Relaxed surfaces of ScMgHf2N4 (I-4m2)

Miller indices refer to the conventional cell with roughly a = 4.5 Å, c = 9.0 Å. A slab's termination, or an adsorbate's site, needn't be the most stable one. Unless it was free, the lattice is the bulk crystal's, which may come from another functional.

A (100) slab (8 Hf, 4 Mg, 16 N and 4 Sc atoms), relaxed in r2SCAN:
32
Lattice="4.4662 0 0 0 9.0225 0 0 0 21.6992" pbc="T T F"
N 0 0.055 7.469
N 2.233 2.216 7.468
N 0 4.444 7.522
Sc 2.233 4.553 7.542
Mg 0 6.76 7.529
Hf 0 2.267 7.619
N 2.233 6.81 7.556
Hf 2.233 8.99 7.6
N 0 2.276 9.686
Mg 2.233 2.272 9.725
N 2.233 4.529 9.698
Hf 2.233 6.75 9.749
N 2.233 9.001 9.689
Hf 0 4.557 9.751
N 0 6.747 9.778
Sc 0 8.976 9.755
Hf 2.233 0.045 11.948
N 2.233 2.236 11.922
Sc 2.233 4.464 11.945
N 0 0.017 12.001
Hf 0 2.239 11.95
N 0 4.49 12.01
Mg 0 6.783 11.974
N 2.233 6.787 12.013
N 0 2.299 14.143
Hf 0 4.479 14.099
Hf 2.233 6.778 14.08
Sc 0 0.041 14.157
Mg 2.233 2.249 14.171
N 2.233 4.566 14.23
N 0 6.727 14.232
N 2.233 8.955 14.177

A (100) slab with H added as an adsorbate (1 H, 16 Hf, 8 Mg, 32 N and 8 Sc atoms), relaxed in r2SCAN with the first 32 atoms held:
65
Lattice="8.9323 0 0 0 9.0225 0 0 0 21.6992" pbc="T T F"
N 0 0.055 6.219
N 4.466 0.055 6.219
N 2.233 2.216 6.218
N 6.699 2.216 6.218
N 0 4.444 6.272
N 4.466 4.444 6.272
Sc 2.233 4.553 6.292
Sc 6.699 4.553 6.292
Mg 0 6.76 6.279
N 2.233 6.81 6.306
Mg 4.466 6.76 6.279
N 6.699 6.81 6.306
Hf 0 2.267 6.369
Hf 4.466 2.267 6.369
Hf 2.233 8.99 6.35
Hf 6.699 8.99 6.35
N 0 2.276 8.436
N 4.466 2.276 8.436
N 2.233 4.529 8.448
N 6.699 4.529 8.448
N 2.233 9.001 8.439
N 6.699 9.001 8.439
Mg 2.233 2.272 8.475
Mg 6.699 2.272 8.475
Hf 0 4.557 8.501
Hf 4.466 4.557 8.501
N 0 6.747 8.528
Hf 2.233 6.75 8.499
N 4.466 6.747 8.528
Hf 6.699 6.75 8.499
Sc 0 8.976 8.505
Sc 4.466 8.976 8.505
N 0 0.04 10.746
Hf 2.227 0.033 10.693
Hf 6.705 0.033 10.693
N 2.233 2.23 10.675
Hf 4.466 2.24 10.7
N 6.7 2.23 10.675
Hf 0 2.276 10.739
N 0 4.452 10.705
Sc 2.203 4.474 10.707
Sc 6.729 4.474 10.707
Mg 0 6.737 10.741
Mg 4.466 6.78 10.728
N 4.466 0.033 10.752
N 4.466 4.477 10.758
N 2.231 6.785 10.763
N 6.702 6.785 10.763
Hf 4.466 4.476 12.847
Hf 2.225 6.771 12.843
Hf 6.707 6.771 12.843
Sc 0 0.033 12.909
Sc 4.466 0.034 12.909
Mg 2.237 2.243 12.943
Mg 6.695 2.243 12.943
N 0 2.279 12.878
N 4.466 2.296 12.888
N 2.232 8.942 12.921
N 6.701 8.942 12.921
N 2.246 4.574 12.959
N 6.686 4.574 12.959
N 0 6.722 12.956
N 4.466 6.724 12.97
Hf 0 4.457 13.141
H 8.931 4.4 15.034

A (100) slab with H added as an adsorbate (1 H, 16 Hf, 8 Mg, 32 N and 8 Sc atoms), relaxed in r2SCAN with the first 32 atoms held:
65
Lattice="8.9323 0 0 0 9.0225 0 0 0 21.6992" pbc="T T F"
N 0 0.055 6.219
N 4.466 0.055 6.219
N 2.233 2.216 6.218
N 6.699 2.216 6.218
N 0 4.444 6.272
N 4.466 4.444 6.272
Sc 2.233 4.553 6.292
Sc 6.699 4.553 6.292
Mg 0 6.76 6.279
N 2.233 6.81 6.306
Mg 4.466 6.76 6.279
N 6.699 6.81 6.306
Hf 0 2.267 6.369
Hf 4.466 2.267 6.369
Hf 2.233 8.99 6.35
Hf 6.699 8.99 6.35
N 0 2.276 8.436
N 4.466 2.276 8.436
N 2.233 4.529 8.448
N 6.699 4.529 8.448
N 2.233 9.001 8.439
N 6.699 9.001 8.439
Mg 2.233 2.272 8.475
Mg 6.699 2.272 8.475
Hf 0 4.557 8.501
Hf 4.466 4.557 8.501
N 0 6.747 8.528
Hf 2.233 6.75 8.499
N 4.466 6.747 8.528
Hf 6.699 6.75 8.499
Sc 0 8.976 8.505
Sc 4.466 8.976 8.505
Hf 2.213 0.036 10.715
Hf 6.72 0.036 10.715
N 0 0.05 10.715
Hf 0 2.22 10.736
N 2.232 2.226 10.673
Hf 4.466 2.239 10.705
N 6.7 2.226 10.673
Sc 2.232 4.477 10.691
Sc 6.701 4.477 10.691
Mg 0 6.805 10.742
Mg 4.466 6.787 10.731
N 4.466 0.037 10.751
N 0 4.474 10.752
N 4.466 4.479 10.762
N 2.232 6.791 10.765
N 6.7 6.791 10.765
Hf 2.225 6.781 12.849
Hf 6.707 6.781 12.849
Sc 4.466 0.045 12.92
N 0 2.331 12.871
Mg 2.23 2.254 12.949
N 4.466 2.301 12.889
Mg 6.702 2.254 12.949
Hf 0 4.485 12.853
Hf 4.466 4.484 12.854
N 2.251 8.94 12.89
N 6.681 8.94 12.89
N 2.235 4.574 12.972
N 6.697 4.574 12.972
N 0 6.715 12.959
N 4.466 6.726 12.977
Sc 0 0.057 13.2
H 0 0.143 15.087

A (100) slab with S added as an adsorbate (16 Hf, 8 Mg, 32 N, 1 S and 8 Sc atoms), relaxed in r2SCAN with the first 32 atoms held:
65
Lattice="8.9323 0 0 0 9.0225 0 0 0 21.6992" pbc="T T F"
N 0 0.055 6.219
N 4.466 0.055 6.219
N 2.233 2.216 6.218
N 6.699 2.216 6.218
N 0 4.444 6.272
N 4.466 4.444 6.272
Sc 2.233 4.553 6.292
Sc 6.699 4.553 6.292
Mg 0 6.76 6.279
N 2.233 6.81 6.306
Mg 4.466 6.76 6.279
N 6.699 6.81 6.306
Hf 0 2.267 6.369
Hf 4.466 2.267 6.369
Hf 2.233 8.99 6.35
Hf 6.699 8.99 6.35
N 0 2.276 8.436
N 4.466 2.276 8.436
N 2.233 4.529 8.448
N 6.699 4.529 8.448
N 2.233 9.001 8.439
N 6.699 9.001 8.439
Mg 2.233 2.272 8.475
Mg 6.699 2.272 8.475
Hf 0 4.557 8.501
Hf 4.466 4.557 8.501
N 0 6.747 8.528
Hf 2.233 6.75 8.499
N 4.466 6.747 8.528
Hf 6.699 6.75 8.499
Sc 0 8.976 8.505
Sc 4.466 8.976 8.505
N 0 4.436 10.643
Hf 2.223 0.031 10.703
Hf 6.709 0.031 10.703
N 0 0.051 10.743
N 2.234 2.229 10.679
Hf 4.466 2.24 10.721
N 6.699 2.229 10.679
Sc 2.188 4.475 10.73
Sc 6.745 4.475 10.73
Mg 4.466 6.779 10.739
N 4.466 0.04 10.757
Hf 0 2.287 10.776
N 4.466 4.467 10.755
Mg 0 6.724 10.754
N 2.227 6.787 10.763
N 6.705 6.787 10.763
Sc 0 0.038 12.935
Sc 4.466 0.02 12.924
N 0 2.243 12.871
N 4.466 2.292 12.886
Hf 4.466 4.486 12.866
N 2.272 4.581 12.922
N 6.661 4.581 12.923
N 0 6.74 12.938
Hf 2.205 6.763 12.861
Hf 6.727 6.763 12.861
N 2.234 8.934 12.91
N 6.699 8.934 12.91
Mg 2.235 2.248 12.98
Mg 6.698 2.249 12.98
N 4.466 6.723 12.967
Hf 0 4.439 13.368
S 0.005 4.388 15.636

A (100) slab with S added as an adsorbate (16 Hf, 8 Mg, 32 N, 1 S and 8 Sc atoms), relaxed in r2SCAN with the first 32 atoms held:
65
Lattice="8.9323 0 0 0 9.0225 0 0 0 21.6992" pbc="T T F"
N 0 0.055 6.219
N 4.466 0.055 6.219
N 2.233 2.216 6.218
N 6.699 2.216 6.218
N 0 4.444 6.272
N 4.466 4.444 6.272
Sc 2.233 4.553 6.292
Sc 6.699 4.553 6.292
Mg 0 6.76 6.279
N 2.233 6.81 6.306
Mg 4.466 6.76 6.279
N 6.699 6.81 6.306
Hf 0 2.267 6.369
Hf 4.466 2.267 6.369
Hf 2.233 8.99 6.35
Hf 6.699 8.99 6.35
N 0 2.276 8.436
N 4.466 2.276 8.436
N 2.233 4.529 8.448
N 6.699 4.529 8.448
N 2.233 9.001 8.439
N 6.699 9.001 8.439
Mg 2.233 2.272 8.475
Mg 6.699 2.272 8.475
Hf 0 4.557 8.501
Hf 4.466 4.557 8.501
N 0 6.747 8.528
Hf 2.233 6.75 8.499
N 4.466 6.747 8.528
Hf 6.699 6.75 8.499
Sc 0 8.976 8.505
Sc 4.466 8.976 8.505
Hf 6.701 0.036 10.688
N 8.931 0.07 10.735
N 2.235 2.208 10.667
Hf 4.456 2.231 10.709
N 6.706 2.231 10.679
N 0.006 4.46 10.73
Sc 2.212 4.527 10.714
N 4.488 4.463 10.742
Sc 6.735 4.482 10.711
Mg 0.022 6.753 10.721
N 2.228 6.79 10.739
N 6.666 6.791 10.735
Hf 2.224 8.994 10.738
N 4.46 0.038 10.76
Hf 0.022 2.277 10.767
Mg 4.428 6.78 10.753
N 2.337 4.513 12.783
Hf 4.458 4.479 12.848
Hf 6.723 6.78 12.822
N 8.863 6.802 12.79
Sc 4.465 0.014 12.931
N 0.017 2.324 12.906
Mg 2.249 2.256 12.931
N 4.475 2.289 12.879
Mg 6.705 2.254 12.934
N 2.228 8.902 12.936
N 6.695 8.947 12.907
Sc 8.918 9.02 12.916
N 6.735 4.579 12.97
N 4.447 6.711 13
Hf 2.188 6.726 13.127
Hf 0.038 4.517 13.156
S 1.083 5.561 15.187

A (100) slab with S added as an adsorbate (16 Hf, 8 Mg, 32 N, 1 S and 8 Sc atoms), relaxed in r2SCAN with the first 32 atoms held:
65
Lattice="8.9323 0 0 0 9.0225 0 0 0 21.6992" pbc="T T F"
N 0 0.055 6.219
N 4.466 0.055 6.219
N 2.233 2.216 6.218
N 6.699 2.216 6.218
N 0 4.444 6.272
N 4.466 4.444 6.272
Sc 2.233 4.553 6.292
Sc 6.699 4.553 6.292
Mg 0 6.76 6.279
N 2.233 6.81 6.306
Mg 4.466 6.76 6.279
N 6.699 6.81 6.306
Hf 0 2.267 6.369
Hf 4.466 2.267 6.369
Hf 2.233 8.99 6.35
Hf 6.699 8.99 6.35
N 0 2.276 8.436
N 4.466 2.276 8.436
N 2.233 4.529 8.448
N 6.699 4.529 8.448
N 2.233 9.001 8.439
N 6.699 9.001 8.439
Mg 2.233 2.272 8.475
Mg 6.699 2.272 8.475
Hf 0 4.557 8.501
Hf 4.466 4.557 8.501
N 0 6.747 8.528
Hf 2.233 6.75 8.499
N 4.466 6.747 8.528
Hf 6.699 6.75 8.499
Sc 0 8.976 8.505
Sc 4.466 8.976 8.505
N 4.461 0.046 10.737
Hf 6.675 0.029 10.727
Hf 0.015 2.245 10.714
N 2.231 2.233 10.661
N 6.693 2.217 10.68
N 4.465 4.447 10.746
Sc 2.237 4.543 10.723
Sc 6.701 4.473 10.687
N 2.238 6.808 10.709
Mg 4.436 6.793 10.735
N 6.727 6.794 10.744
Hf 2.246 8.986 10.744
N 8.918 0.052 10.751
Hf 4.438 2.218 10.762
N 0.008 4.478 10.769
Mg 0.044 6.789 10.763
N 2.16 -0.001 12.793
N 4.533 6.673 12.827
Hf 6.685 6.771 12.831
Sc 0.001 0.052 12.948
Mg 2.224 2.258 12.932
N 4.451 2.299 12.902
Mg 6.687 2.256 12.933
N 8.929 2.314 12.883
Hf 0.009 4.505 12.869
Hf 4.467 4.514 12.86
N 6.679 8.944 12.914
N 2.234 4.606 12.981
N 6.704 4.572 12.957
N 0.008 6.737 13.013
Hf 2.264 6.829 13.225
Sc 4.395 9.006 13.221
S 3.2 7.758 15.264

A (100) slab (16 Hf, 8 Mg, 32 N and 8 Sc atoms), relaxed in r2SCAN with the first 32 atoms held:
64
Lattice="8.9323 0 0 0 9.0225 0 0 0 21.6992" pbc="T T F"
N 0 0.055 6.219
N 4.466 0.055 6.219
N 2.233 2.216 6.218
N 6.699 2.216 6.218
N 0 4.444 6.272
N 4.466 4.444 6.272
Sc 2.233 4.553 6.292
Sc 6.699 4.553 6.292
Mg 0 6.76 6.279
N 2.233 6.81 6.306
Mg 4.466 6.76 6.279
N 6.699 6.81 6.306
Hf 0 2.267 6.369
Hf 4.466 2.267 6.369
Hf 2.233 8.99 6.35
Hf 6.699 8.99 6.35
N 0 2.276 8.436
N 4.466 2.276 8.436
N 2.233 4.529 8.448
N 6.699 4.529 8.448
N 2.233 9.001 8.439
N 6.699 9.001 8.439
Mg 2.233 2.272 8.475
Mg 6.699 2.272 8.475
Hf 0 4.557 8.501
Hf 4.466 4.557 8.501
N 0 6.747 8.528
Hf 2.233 6.75 8.499
N 4.466 6.747 8.528
Hf 6.699 6.75 8.499
Sc 0 8.976 8.505
Sc 4.466 8.976 8.505
Hf 2.233 0.041 10.691
Hf 6.699 0.041 10.691
Hf 0 2.239 10.695
N 2.233 2.233 10.67
Hf 4.466 2.24 10.695
N 6.699 2.233 10.67
Sc 2.233 4.469 10.69
Sc 6.699 4.469 10.69
Mg 0 6.781 10.723
Mg 4.466 6.782 10.723
N 0 0.026 10.752
N 4.466 0.026 10.752
N 0 4.483 10.759
N 4.466 4.483 10.758
N 2.233 6.789 10.762
N 6.699 6.788 10.762
Hf 0 4.476 12.848
Hf 4.466 4.477 12.848
Hf 2.233 6.779 12.834
Hf 6.699 6.779 12.833
Sc 0 0.041 12.905
Sc 4.466 0.042 12.905
Mg 2.233 2.248 12.917
Mg 6.699 2.249 12.916
N 0 2.3 12.89
N 4.466 2.299 12.889
N 2.233 8.95 12.929
N 6.699 8.95 12.929
N 2.233 4.57 12.982
N 6.699 4.57 12.983
N 0 6.727 12.977
N 4.466 6.727 12.977
